Relaxed surfaces of Al2CaS4 (P-3m1)

Miller indices refer to the conventional cell with roughly a = 3.8 Å, c = 12.7 Å. A slab's termination, or an adsorbate's site, needn't be the most stable one. Unless it was free, the lattice is the bulk crystal's, which may come from another functional.

A (0001) slab (2 Al, 1 Ca and 4 S atoms), relaxed in r2SCAN+rVV10:
7
Lattice="3.7735 0 0 -1.8868 3.268 0 0 0 24.3783" pbc="T T F"
S 1.887 1.089 7.502
Al 0 2.179 8.41
S 0 2.179 10.559
Ca 0 0 12.189
S 1.887 1.089 13.819
Al 1.887 1.089 15.968
S 0 2.179 16.876

A (0001) slab (4 Al, 2 Ca and 8 S atoms), relaxed in r2SCAN+rVV10 with the first 8 atoms held:
14
Lattice="3.7735 0 0 -1.8868 3.268 0 0 0 36.9403" pbc="T T F"
Ca 0 0 12.189
S 1.887 1.089 13.817
Al 1.887 1.089 15.966
S 0 2.179 16.868
S 1.887 1.089 20.072
Al 0 2.179 20.975
S 0 2.179 23.124
Ca 0 0 24.751
S 1.887 1.089 7.502
Al 0 2.179 8.41
S 0 2.179 10.559
S 1.887 1.089 26.381
Al 1.887 1.089 28.53
S 0 2.179 29.438
